Relaxed crystal structures

Ni5Cu7 (Cmmm), relaxed in r2SCAN:
{"group": "Cmmm", "cell": {"a": 5.001, "b": 14.974, "c": 3.521}, "sites": [["Ni", "2a", 0, 0, 0], ["Ni", "4f", 0.25, 0.25, 0.5], ["Ni", "4i", 0, 0.1681, 0], ["Cu", "2b", 0.5, 0, 0], ["Cu", "4i", 0, 0.3326, 0], ["Cu", "8q", 0.2473, 0.0838, 0.5]]}

Cu2NiGe (Pmmn), relaxed in r2SCAN:
{"group": "Pmmn", "origin": 2, "cell": {"a": 4.111, "b": 4.987, "c": 4.621}, "sites": [["Ge", "2a", 0.25, 0.25, 0.3426], ["Ni", "2b", 0.25, 0.75, 0.3635], ["Cu", "4e", 0.25, -0.0006, 0.8509]]}

Cu2NiSn (Pmmn), relaxed in r2SCAN:
{"group": "Pmmn", "origin": 2, "cell": {"a": 4.292, "b": 5.239, "c": 4.768}, "sites": [["Sn", "2a", 0.25, 0.25, 0.3528], ["Ni", "2b", 0.25, 0.75, 0.3327], ["Cu", "4e", 0.25, -0.0011, 0.8549]]}

Ni2Cu3Bi (P4/nmm), relaxed in r2SCAN:
{"group": "P4/nmm", "origin": 2, "cell": {"a": 3.571, "c": 13.95}, "sites": [["Cu", "2a", 0.75, 0.25, 0], ["Cu", "2c", 0.25, 0.25, 0.1268], ["Cu", "2c", 0.25, 0.25, 0.8717], ["Ni", "4f", 0.75, 0.25, 0.251], ["Bi", "2c", 0.25, 0.25, 0.388]]}
